Relaxed surfaces of WNiO4 (I41md)

Miller indices refer to the conventional cell with roughly a = 6.6 Å, c = 6.0 Å. A slab's termination, or an adsorbate's site, needn't be the most stable one. Unless it was free, the lattice is the bulk crystal's, which may come from another functional.

A (100) slab with OH added as an adsorbate (1 H, 6 Ni, 25 O and 6 W atoms, net moment 13 μB), relaxed in r2SCAN+U with the first 12 atoms held:
38
Lattice="6.0445 0 0 0 6.5608 0 0 0 23.9224" pbc="T T F"
O 0.219 3.279 5.928
O 3.035 3.278 6.306
W 1.46 3.278 7.139
O 1.496 1.224 7.214
O 4.817 1.235 7.209
O 1.497 5.33 7.218
O 4.822 5.314 7.219
Ni 4.668 3.277 7.417
Ni 3.132 6.556 7.354
W 0.037 6.559 7.636
O 0.335 3.274 8.652
O 3.251 3.276 8.869
O 3.204 0.031 9.345
O 0.012 0.026 9.432
Ni 1.608 0.019 10.696
W 4.348 0.013 10.741
O 1.74 1.964 10.741
Ni 0.097 3.295 10.708
W 2.952 3.309 10.707
O 1.719 4.63 10.665
O 4.611 4.695 10.7
O 4.617 1.887 10.763
O 0.03 6.53 11.948
O 3.198 6.544 12.114
O 3.197 3.375 12.588
O 0.339 3.395 12.739
W 0.074 0.039 13.749
Ni 4.684 3.36 13.983
O 1.491 1.311 14.087
O 4.889 1.34 14.07
Ni 3.156 0.09 14.187
W 1.499 3.359 14.226
O 1.54 5.386 14.223
O 4.865 5.39 14.241
O 3.058 3.238 15.141
O 0.251 3.307 15.434
O 3.476 0.636 16.008
H 3.218 1.595 16.023

A (100) slab with OH added as an adsorbate (1 H, 6 Ni, 25 O and 6 W atoms, net moment 12.4 μB), relaxed in r2SCAN+U with the first 12 atoms held:
38
Lattice="6.0445 0 0 0 6.5608 0 0 0 23.9224" pbc="T T F"
O 0.219 3.279 5.928
O 3.035 3.278 6.306
W 1.46 3.278 7.139
O 1.496 1.224 7.214
O 4.817 1.235 7.209
O 1.497 5.33 7.218
O 4.822 5.314 7.219
Ni 4.668 3.277 7.417
Ni 3.132 6.556 7.354
W 0.037 6.559 7.636
O 0.335 3.274 8.652
O 3.251 3.276 8.869
O 3.207 0.022 9.346
O 0.018 0.016 9.428
Ni 1.608 0.013 10.698
W 4.347 0.01 10.75
O 4.615 1.887 10.747
O 1.73 1.965 10.732
Ni 0.092 3.296 10.705
W 2.956 3.297 10.708
O 1.728 4.623 10.683
O 4.611 4.691 10.707
O 0.026 6.541 11.939
O 3.198 6.553 12.115
O 3.215 3.337 12.588
O 0.321 3.358 12.74
W 0.072 0.033 13.747
Ni 4.693 3.332 13.974
O 1.502 1.299 14.084
O 4.888 1.314 14.097
Ni 3.167 0.07 14.241
W 1.507 3.34 14.226
O 1.528 5.36 14.176
O 4.866 5.361 14.203
O 3.075 3.258 15.107
O 0.246 3.297 15.425
O 3.199 0.311 16.114
H 3.285 1.27 16.271

A (100) slab with OH added as an adsorbate (1 H, 6 Ni, 25 O and 6 W atoms, net moment 11 μB), relaxed in r2SCAN+U with the first 12 atoms held:
38
Lattice="6.0445 0 0 0 6.5608 0 0 0 23.9224" pbc="T T F"
O 0.219 3.279 5.928
O 3.035 3.278 6.306
W 1.46 3.278 7.139
O 1.496 1.224 7.214
O 4.817 1.235 7.209
O 1.497 5.33 7.218
O 4.822 5.314 7.219
Ni 4.668 3.277 7.417
Ni 3.132 6.556 7.354
W 0.037 6.559 7.636
O 0.335 3.274 8.652
O 3.251 3.276 8.869
O 3.201 0.03 9.343
O 0.014 0.021 9.433
Ni 1.604 0.019 10.698
W 4.348 0.014 10.734
O 1.727 1.966 10.737
Ni 0.094 3.301 10.701
W 2.948 3.304 10.708
O 1.721 4.631 10.672
O 4.614 4.701 10.699
O 4.623 1.885 10.752
O 0.031 6.537 11.958
O 3.195 6.55 12.106
O 3.214 3.355 12.575
O 0.338 3.388 12.745
W 0.084 0.014 13.759
Ni 4.682 3.344 13.977
O 1.483 1.317 14.087
O 4.879 1.317 14.122
Ni 3.177 0.106 14.155
W 1.489 3.341 14.236
O 1.538 5.39 14.221
O 4.856 5.373 14.213
O 3.055 3.238 15.132
O 0.246 3.316 15.447
O 3.527 0.646 16.015
H 3.343 1.621 16.019

A (100) slab with O added as an adsorbate (6 Ni, 25 O and 6 W atoms, net moment 10 μB), relaxed in r2SCAN+U with the first 12 atoms held:
37
Lattice="6.0445 0 0 0 6.5608 0 0 0 23.9224" pbc="T T F"
O 0.219 3.279 5.928
O 3.035 3.278 6.306
W 1.46 3.278 7.139
O 1.496 1.224 7.214
O 4.817 1.235 7.209
O 1.497 5.33 7.218
O 4.822 5.314 7.219
Ni 4.668 3.277 7.417
Ni 3.132 6.556 7.354
W 0.037 6.559 7.636
O 0.335 3.274 8.652
O 3.251 3.276 8.869
O 0.007 0.004 9.433
O 3.191 0 9.352
Ni 1.606 0.002 10.701
O 1.734 1.942 10.708
O 4.622 1.864 10.721
Ni 0.096 3.271 10.705
W 2.947 3.285 10.706
O 1.718 4.614 10.708
O 4.617 4.691 10.717
W 4.343 6.56 10.742
O 0.027 6.56 11.936
O 3.214 0.006 12.154
O 3.253 3.276 12.555
O 0.355 3.282 12.733
W 0.073 6.529 13.733
Ni 4.716 3.208 13.976
O 4.732 1.145 14.142
O 1.461 1.277 14.077
O 5.067 5.174 14.115
O 1.624 5.373 14.105
Ni 3.118 0.075 14.182
W 1.531 3.299 14.231
O 3.088 3.259 15.087
O 0.293 3.27 15.444
O 3.177 6.457 15.81

A (100) slab with O added as an adsorbate (6 Ni, 25 O and 6 W atoms, net moment 12 μB), relaxed in r2SCAN+U with the first 12 atoms held:
37
Lattice="6.0445 0 0 0 6.5608 0 0 0 23.9224" pbc="T T F"
O 0.219 3.279 5.928
O 3.035 3.278 6.306
W 1.46 3.278 7.139
O 1.496 1.224 7.214
O 4.817 1.235 7.209
O 1.497 5.33 7.218
O 4.822 5.314 7.219
Ni 4.668 3.277 7.417
Ni 3.132 6.556 7.354
W 0.037 6.559 7.636
O 0.335 3.274 8.652
O 3.251 3.276 8.869
O 0.041 6.522 9.435
O 3.332 6.501 9.385
O 1.747 1.903 10.635
W 2.993 3.215 10.647
O 4.585 1.898 10.755
Ni 0.104 3.221 10.76
O 1.762 4.54 10.796
Ni 1.591 6.512 10.784
W 4.441 6.52 10.842
O 4.551 4.591 10.854
O 6.03 6.53 12.042
O 3.167 0.086 12.081
O 3.031 3.006 12.7
O 0.279 3.035 12.772
O 4.62 5.076 13.699
O 1.623 5.17 13.754
Ni 4.709 3.081 14.032
W 6.021 6.16 14.018
Ni 3.106 6.434 14.027
W 1.701 3.038 14.051
O 1.483 1.151 14.331
O 4.881 0.995 14.432
O 3.055 3.277 15.193
O 0.245 3.739 15.355
O 0.118 5.121 15.688

A (100) slab with O added as an adsorbate (6 Ni, 25 O and 6 W atoms, net moment 10 μB), relaxed in r2SCAN+U with the first 12 atoms held:
37
Lattice="6.0445 0 0 0 6.5608 0 0 0 23.9224" pbc="T T F"
O 0.219 3.279 5.928
O 3.035 3.278 6.306
W 1.46 3.278 7.139
O 1.496 1.224 7.214
O 4.817 1.235 7.209
O 1.497 5.33 7.218
O 4.822 5.314 7.219
Ni 4.668 3.277 7.417
Ni 3.132 6.556 7.354
W 0.037 6.559 7.636
O 0.335 3.274 8.652
O 3.251 3.276 8.869
O 3.201 0.002 9.345
O 0.021 0.006 9.429
Ni 1.609 0 10.701
W 4.35 0 10.739
O 1.737 1.947 10.719
O 4.618 1.873 10.723
Ni 0.092 3.273 10.717
W 2.955 3.286 10.708
O 1.715 4.606 10.709
O 4.618 4.684 10.713
O 0.024 6.558 11.942
O 3.206 6.556 12.115
O 3.238 3.294 12.57
O 0.316 3.279 12.759
W 0.07 6.557 13.75
Ni 4.698 3.285 13.98
O 1.521 1.243 14.13
O 1.52 5.309 14.138
O 4.878 1.254 14.159
W 1.51 3.275 14.248
O 4.884 5.297 14.162
Ni 3.164 6.553 14.193
O 3.089 3.283 15.094
O 0.268 3.274 15.457
O 3.103 6.552 16.083

A (100) slab with O added as an adsorbate (6 Ni, 25 O and 6 W atoms, net moment 10 μB), relaxed in r2SCAN+U with the first 12 atoms held:
37
Lattice="6.0445 0 0 0 6.5608 0 0 0 23.9224" pbc="T T F"
O 0.219 3.279 5.928
O 3.035 3.278 6.306
W 1.46 3.278 7.139
O 1.496 1.224 7.214
O 4.817 1.235 7.209
O 1.497 5.33 7.218
O 4.822 5.314 7.219
Ni 4.668 3.277 7.417
Ni 3.132 6.556 7.354
W 0.037 6.559 7.636
O 0.335 3.274 8.652
O 3.251 3.276 8.869
O 3.196 0.001 9.346
O 0.013 0.006 9.434
O 1.735 1.942 10.714
O 4.618 1.868 10.725
Ni 0.095 3.271 10.716
W 2.949 3.284 10.709
O 1.716 4.61 10.704
O 4.62 4.687 10.715
Ni 1.605 6.56 10.708
W 4.35 6.558 10.731
O 0.02 6.555 11.953
O 3.209 6.553 12.123
O 3.235 3.293 12.566
O 0.336 3.28 12.749
W 0.047 6.549 13.756
Ni 4.697 3.275 13.987
O 1.521 1.235 14.11
Ni 3.132 6.56 14.14
O 4.859 1.246 14.163
W 1.509 3.276 14.25
O 1.526 5.32 14.152
O 4.869 5.287 14.151
O 3.07 3.276 15.11
O 0.262 3.265 15.456
O 2.96 0.02 15.967

A (100) slab with O added as an adsorbate (6 Ni, 25 O and 6 W atoms, net moment 12 μB), relaxed in r2SCAN+U with the first 12 atoms held:
37
Lattice="6.0445 0 0 0 6.5608 0 0 0 23.9224" pbc="T T F"
O 0.219 3.279 5.928
O 3.035 3.278 6.306
W 1.46 3.278 7.139
O 1.496 1.224 7.214
O 4.817 1.235 7.209
O 1.497 5.33 7.218
O 4.822 5.314 7.219
Ni 4.668 3.277 7.417
Ni 3.132 6.556 7.354
W 0.037 6.559 7.636
O 0.335 3.274 8.652
O 3.251 3.276 8.869
O 3.196 0.004 9.348
O 0.013 0.008 9.434
Ni 1.606 0.002 10.709
O 1.733 1.944 10.715
O 4.621 1.867 10.724
Ni 0.093 3.274 10.71
W 2.946 3.286 10.708
O 1.716 4.613 10.702
O 4.62 4.692 10.71
W 4.35 6.56 10.735
O 0.022 6.555 11.949
O 3.206 6.555 12.133
O 3.249 3.295 12.556
O 0.337 3.291 12.743
W 0.059 6.551 13.751
Ni 4.704 3.273 13.981
Ni 3.143 0.001 14.139
O 1.524 1.241 14.073
O 4.848 1.24 14.14
O 1.549 5.326 14.125
O 4.875 5.284 14.129
W 1.516 3.278 14.241
O 3.077 3.272 15.095
O 0.268 3.268 15.443
O 3.094 0.017 15.875

A (100) slab with O added as an adsorbate (6 Ni, 25 O and 6 W atoms, net moment 13.5 μB), relaxed in r2SCAN+U with the first 12 atoms held:
37
Lattice="6.0445 0 0 0 6.5608 0 0 0 23.9224" pbc="T T F"
O 0.219 3.279 5.928
O 3.035 3.278 6.306
W 1.46 3.278 7.139
O 1.496 1.224 7.214
O 4.817 1.235 7.209
O 1.497 5.33 7.218
O 4.822 5.314 7.219
Ni 4.668 3.277 7.417
Ni 3.132 6.556 7.354
W 0.037 6.559 7.636
O 0.335 3.274 8.652
O 3.251 3.276 8.869
O 3.198 0.002 9.346
O 0.016 0.002 9.429
Ni 1.606 0.002 10.7
W 4.343 0.002 10.745
O 4.618 1.873 10.723
O 1.727 1.951 10.712
Ni 0.091 3.281 10.705
W 2.951 3.283 10.709
O 1.724 4.612 10.707
O 4.613 4.686 10.719
O 0.026 6.558 11.942
O 3.201 0 12.122
O 3.234 3.281 12.573
O 0.324 3.284 12.744
W 0.068 6.555 13.747
Ni 4.692 3.281 13.977
O 1.516 1.248 14.126
O 1.514 5.319 14.138
O 4.864 5.303 14.146
Ni 3.164 0.003 14.249
O 4.874 1.253 14.158
W 1.499 3.275 14.237
O 3.072 3.28 15.092
O 0.245 3.281 15.44
O 3.206 0.007 16.049

A (100) slab with O2H added as an adsorbate (1 H, 6 Ni, 26 O and 6 W atoms, net moment 13 μB), relaxed in r2SCAN+U with the first 12 atoms held:
39
Lattice="6.0445 0 0 0 6.5608 0 0 0 23.9224" pbc="T T F"
O 0.219 3.279 5.928
O 3.035 3.278 6.306
W 1.46 3.278 7.139
O 1.496 1.224 7.214
O 4.817 1.235 7.209
O 1.497 5.33 7.218
O 4.822 5.314 7.219
Ni 4.668 3.277 7.417
Ni 3.132 6.556 7.354
W 0.037 6.559 7.636
O 0.335 3.274 8.652
O 3.251 3.276 8.869
O 3.196 6.543 9.346
O 0.014 6.555 9.435
O 1.735 1.932 10.698
O 4.619 1.858 10.718
Ni 0.096 3.258 10.705
W 2.949 3.274 10.707
O 1.715 4.599 10.718
O 4.621 4.675 10.73
W 4.347 6.548 10.734
Ni 1.603 6.55 10.705
O 0.025 0.001 11.97
O 3.204 6.548 12.112
O 3.223 3.255 12.571
O 0.343 3.244 12.751
W 0.084 6.486 13.767
Ni 4.698 3.244 13.964
O 1.517 1.198 14.142
O 4.86 5.254 14.139
W 1.503 3.202 14.247
O 1.506 5.278 14.182
Ni 3.169 6.508 14.176
O 4.885 1.185 14.304
O 3.073 3.221 15.113
O 0.257 3.219 15.462
H 4.301 1.413 16.018
O 3.152 6.539 16.192
O 3.859 0.926 16.769

A (100) slab with O2H added as an adsorbate (1 H, 6 Ni, 26 O and 6 W atoms, net moment 13 μB), relaxed in r2SCAN+U with the first 12 atoms held:
39
Lattice="6.0445 0 0 0 6.5608 0 0 0 23.9224" pbc="T T F"
O 0.219 3.279 5.928
O 3.035 3.278 6.306
W 1.46 3.278 7.139
O 1.496 1.224 7.214
O 4.817 1.235 7.209
O 1.497 5.33 7.218
O 4.822 5.314 7.219
Ni 4.668 3.277 7.417
Ni 3.132 6.556 7.354
W 0.037 6.559 7.636
O 0.335 3.274 8.652
O 3.251 3.276 8.869
O 3.197 0.01 9.342
O 0.014 0.011 9.433
Ni 1.604 0.005 10.7
W 4.347 0.003 10.731
O 4.621 1.874 10.736
O 1.734 1.951 10.723
Ni 0.095 3.279 10.709
W 2.949 3.293 10.711
O 1.714 4.615 10.694
O 4.618 4.691 10.711
O 0.028 6.547 11.954
O 3.198 6.554 12.109
O 3.225 3.318 12.573
O 0.342 3.319 12.761
W 0.064 0.012 13.754
Ni 4.682 3.307 13.989
O 1.501 1.259 14.148
O 4.86 1.274 14.137
Ni 3.165 0.021 14.158
O 1.514 5.343 14.201
O 4.862 5.333 14.21
W 1.488 3.3 14.26
O 3.055 3.287 15.129
O 0.25 3.282 15.485
O 3.088 0.17 16.16
O 4.277 0.227 16.752
H 4.059 0.402 17.687

A (100) slab with O2H added as an adsorbate (1 H, 6 Ni, 26 O and 6 W atoms, net moment 11 μB), relaxed in r2SCAN+U with the first 12 atoms held:
39
Lattice="6.0445 0 0 0 6.5608 0 0 0 23.9224" pbc="T T F"
O 0.219 3.279 5.928
O 3.035 3.278 6.306
W 1.46 3.278 7.139
O 1.496 1.224 7.214
O 4.817 1.235 7.209
O 1.497 5.33 7.218
O 4.822 5.314 7.219
Ni 4.668 3.277 7.417
Ni 3.132 6.556 7.354
W 0.037 6.559 7.636
O 0.335 3.274 8.652
O 3.251 3.276 8.869
O 3.207 0.013 9.345
O 0.016 0.012 9.432
Ni 1.606 0.007 10.7
W 4.35 0.003 10.742
O 4.615 1.882 10.748
O 1.732 1.956 10.724
Ni 0.097 3.285 10.691
W 2.953 3.291 10.707
O 1.725 4.619 10.683
O 4.617 4.687 10.715
O 0.03 6.544 11.956
O 3.199 6.551 12.11
O 3.195 3.338 12.59
O 0.345 3.326 12.735
W 0.07 0.045 13.76
Ni 4.683 3.329 13.973
O 1.502 1.273 14.126
O 4.87 1.307 14.109
Ni 3.171 0.068 14.191
W 1.491 3.363 14.209
O 1.541 5.346 14.189
O 4.882 5.353 14.226
O 3.063 3.185 15.145
O 0.256 3.282 15.422
H 3.234 2.102 16.098
O 3.252 0.163 16.201
O 3.3 1.325 16.812

A (100) slab with OH added as an adsorbate (1 H, 6 Ni, 25 O and 6 W atoms, net moment 11 μB), relaxed in r2SCAN+U with the first 12 atoms held:
38
Lattice="6.0445 0 0 0 6.5608 0 0 0 23.9224" pbc="T T F"
O 0.219 3.279 5.928
O 3.035 3.278 6.306
W 1.46 3.278 7.139
O 1.496 1.224 7.214
O 4.817 1.235 7.209
O 1.497 5.33 7.218
O 4.822 5.314 7.219
Ni 4.668 3.277 7.417
Ni 3.132 6.556 7.354
W 0.037 6.559 7.636
O 0.335 3.274 8.652
O 3.251 3.276 8.869
O 0.044 6.553 9.431
O 3.313 6.55 9.369
O 4.583 1.913 10.75
O 1.722 1.959 10.715
Ni 0.078 3.272 10.702
W 2.972 3.275 10.671
O 1.726 4.592 10.735
O 4.572 4.633 10.775
Ni 1.575 6.557 10.778
W 4.439 6.56 10.813
O 6.012 0.002 12.039
O 3.155 0.02 12.053
O 3.12 3.233 12.639
O 0.143 3.245 12.742
Ni 4.632 3.286 13.905
O 1.545 5.244 13.927
O 1.491 1.269 14.045
O 4.717 5.275 14.013
Ni 3.064 6.554 13.974
W 6.003 0.027 14.056
O 4.713 1.296 14.106
W 1.538 3.32 14.123
O 3.115 3.292 15.054
O 0.21 3.338 15.293
O 0.187 6.372 15.925
H 0.053 5.496 16.308

A (100) slab with O added as an adsorbate (6 Ni, 25 O and 6 W atoms, net moment 10 μB), relaxed in r2SCAN+U with the first 12 atoms held:
37
Lattice="6.0445 0 0 0 6.5608 0 0 0 23.9224" pbc="T T F"
O 0.219 3.279 5.928
O 3.035 3.278 6.306
W 1.46 3.278 7.139
O 1.496 1.224 7.214
O 4.817 1.235 7.209
O 1.497 5.33 7.218
O 4.822 5.314 7.219
Ni 4.668 3.277 7.417
Ni 3.132 6.556 7.354
W 0.037 6.559 7.636
O 0.335 3.274 8.652
O 3.251 3.276 8.869
O 0.068 0.003 9.415
O 3.373 0.003 9.389
Ni 0.116 3.282 10.749
W 3.026 3.282 10.659
O 1.749 4.584 10.75
Ni 1.63 0.002 10.755
O 1.751 1.98 10.756
O 4.571 1.963 10.804
O 4.567 4.6 10.8
W 4.503 0.002 10.897
O 6.027 6.56 11.935
O 3.163 0.001 12.082
O 0.172 3.285 12.732
O 3.094 3.284 12.735
Ni 4.685 3.278 13.941
Ni 3.143 0.004 13.997
O 1.572 1.281 14.066
O 4.703 1.26 14.083
O 1.572 5.285 14.064
O 4.699 5.305 14.087
W 1.664 3.277 14.152
W 0.06 6.555 14.383
O 0.133 3.283 15.142
O 3.086 3.283 15.216
O 0.136 6.559 16.069

A (100) slab with O2H added as an adsorbate (1 H, 6 Ni, 26 O and 6 W atoms, net moment 13 μB), relaxed in r2SCAN+U with the first 12 atoms held:
39
Lattice="6.0445 0 0 0 6.5608 0 0 0 23.9224" pbc="T T F"
O 0.219 3.279 5.928
O 3.035 3.278 6.306
W 1.46 3.278 7.139
O 1.496 1.224 7.214
O 4.817 1.235 7.209
O 1.497 5.33 7.218
O 4.822 5.314 7.219
Ni 4.668 3.277 7.417
Ni 3.132 6.556 7.354
W 0.037 6.559 7.636
O 0.335 3.274 8.652
O 3.251 3.276 8.869
O 0.024 0.009 9.435
O 3.287 0.006 9.37
O 1.752 1.957 10.711
Ni 0.093 3.277 10.721
W 2.964 3.298 10.67
O 1.727 4.615 10.681
Ni 1.581 0.011 10.757
W 4.405 0.007 10.804
O 4.575 1.913 10.796
O 4.577 4.65 10.781
O 6.033 0.018 12.028
O 3.157 6.549 12.086
O 0.315 3.31 12.71
O 3.058 3.316 12.662
Ni 3.094 0.012 14.045
W 6.02 0.092 13.959
Ni 4.685 3.327 13.978
O 1.511 1.26 14.067
O 4.71 1.313 14.093
W 1.622 3.386 14.09
O 1.533 5.303 14.143
O 4.791 5.309 14.123
O 3.044 3.251 15.151
O 0.219 3.221 15.365
H 0.179 2.415 15.994
O 0.079 6.56 16.053
O 0.181 1.089 16.768

A (100) slab with O2H added as an adsorbate (1 H, 6 Ni, 26 O and 6 W atoms, net moment 11 μB), relaxed in r2SCAN+U with the first 12 atoms held:
39
Lattice="6.0445 0 0 0 6.5608 0 0 0 23.9224" pbc="T T F"
O 0.219 3.279 5.928
O 3.035 3.278 6.306
W 1.46 3.278 7.139
O 1.496 1.224 7.214
O 4.817 1.235 7.209
O 1.497 5.33 7.218
O 4.822 5.314 7.219
Ni 4.668 3.277 7.417
Ni 3.132 6.556 7.354
W 0.037 6.559 7.636
O 0.335 3.274 8.652
O 3.251 3.276 8.869
O 3.238 0.007 9.347
O 0.022 0.009 9.433
Ni 1.58 0.005 10.739
W 4.379 0.004 10.749
O 4.602 1.889 10.746
O 1.728 1.953 10.712
Ni 0.082 3.278 10.71
W 2.945 3.292 10.7
O 1.708 4.611 10.692
O 4.601 4.674 10.73
O 6.039 6.557 12.019
O 3.165 6.557 12.064
O 3.167 3.304 12.592
O 0.267 3.301 12.739
W 0.007 6.559 13.879
Ni 3.096 0.006 14.021
O 1.504 1.267 14.045
Ni 4.649 3.286 13.959
O 4.754 1.259 14.142
O 1.516 5.305 14.096
O 4.756 5.3 14.131
W 1.491 3.282 14.201
O 3.046 3.272 15.106
O 0.231 3.273 15.41
O 0.115 0.013 16.067
O 1.378 0.089 16.566
H 1.223 0.097 17.526

A (100) slab with O2H added as an adsorbate (1 H, 6 Ni, 26 O and 6 W atoms, net moment 11 μB), relaxed in r2SCAN+U with the first 12 atoms held:
39
Lattice="6.0445 0 0 0 6.5608 0 0 0 23.9224" pbc="T T F"
O 0.219 3.279 5.928
O 3.035 3.278 6.306
W 1.46 3.278 7.139
O 1.496 1.224 7.214
O 4.817 1.235 7.209
O 1.497 5.33 7.218
O 4.822 5.314 7.219
Ni 4.668 3.277 7.417
Ni 3.132 6.556 7.354
W 0.037 6.559 7.636
O 0.335 3.274 8.652
O 3.251 3.276 8.869
O 0.047 0.005 9.431
O 3.269 0.005 9.37
O 4.598 1.908 10.73
O 1.743 1.968 10.743
Ni 0.078 3.279 10.692
W 2.979 3.295 10.675
O 1.72 4.598 10.733
O 4.586 4.653 10.725
Ni 1.589 0.008 10.784
W 4.416 0.009 10.789
O 6.023 6.557 12.03
O 3.203 0.008 12.086
O 3.196 3.283 12.619
O 0.101 3.288 12.711
O 1.506 1.342 13.844
O 1.531 5.23 13.818
Ni 4.648 3.304 13.92
W 0.008 0.017 13.966
Ni 3.033 0.015 14.064
W 1.54 3.303 14.085
O 4.751 1.272 14.164
O 4.743 5.319 14.155
O 3.084 3.306 15.053
O 0.211 3.306 15.246
O 0.632 6.503 15.852
O 2.064 6.558 16.041
H 2.21 5.732 16.528

A (100) slab with O2H added as an adsorbate (1 H, 6 Ni, 26 O and 6 W atoms, net moment 11 μB), relaxed in r2SCAN+U with the first 12 atoms held:
39
Lattice="6.0445 0 0 0 6.5608 0 0 0 23.9224" pbc="T T F"
O 0.219 3.279 5.928
O 3.035 3.278 6.306
W 1.46 3.278 7.139
O 1.496 1.224 7.214
O 4.817 1.235 7.209
O 1.497 5.33 7.218
O 4.822 5.314 7.219
Ni 4.668 3.277 7.417
Ni 3.132 6.556 7.354
W 0.037 6.559 7.636
O 0.335 3.274 8.652
O 3.251 3.276 8.869
O 0.047 0.006 9.431
O 3.265 0.005 9.368
O 4.592 1.906 10.731
O 1.73 1.971 10.743
Ni 0.074 3.283 10.691
W 2.976 3.288 10.677
O 1.727 4.601 10.73
O 4.594 4.657 10.715
Ni 1.586 0.006 10.784
W 4.413 0.003 10.785
O 6.023 6.559 12.029
O 3.203 6.552 12.085
O 3.2 3.3 12.611
O 0.095 3.3 12.714
O 1.514 1.348 13.803
Ni 4.641 3.284 13.917
O 1.517 5.235 13.854
W 0.004 0.009 13.962
Ni 3.029 0.012 14.062
O 4.74 1.265 14.146
W 1.529 3.29 14.087
O 4.752 5.307 14.17
O 3.084 3.258 15.045
O 0.219 3.267 15.261
O 0.633 0.068 15.847
O 2.064 0.051 16.038
H 2.192 0.895 16.5

A (100) slab (6 Ni, 24 O and 6 W atoms, net moment 12 μB), relaxed in r2SCAN+U with the first 12 atoms held:
36
Lattice="6.0445 0 0 0 6.5608 0 0 0 23.9224" pbc="T T F"
O 0.219 3.279 5.928
O 3.035 3.278 6.306
W 1.46 3.278 7.139
O 1.496 1.224 7.214
O 4.817 1.235 7.209
O 1.497 5.33 7.218
O 4.822 5.314 7.219
Ni 4.668 3.277 7.417
Ni 3.132 6.556 7.354
W 0.037 6.559 7.636
O 0.335 3.274 8.652
O 3.251 3.276 8.869
O 3.19 0.001 9.336
O 0.014 0.003 9.436
Ni 1.593 0 10.711
W 4.35 0 10.712
O 1.719 1.946 10.714
O 4.626 1.866 10.715
Ni 0.093 3.28 10.711
W 2.943 3.28 10.711
O 1.718 4.614 10.707
O 4.626 4.694 10.71
O 0.015 6.559 11.986
O 3.189 6.559 12.086
O 3.248 3.284 12.555
O 0.335 3.285 12.769
W 0.038 0.001 13.785
Ni 4.669 3.283 14.006
Ni 3.132 0.003 14.069
O 1.497 1.23 14.202
O 4.821 1.243 14.205
O 1.498 5.336 14.207
O 4.82 5.322 14.21
W 1.463 3.283 14.28
O 3.036 3.28 15.117
O 0.22 3.281 15.491
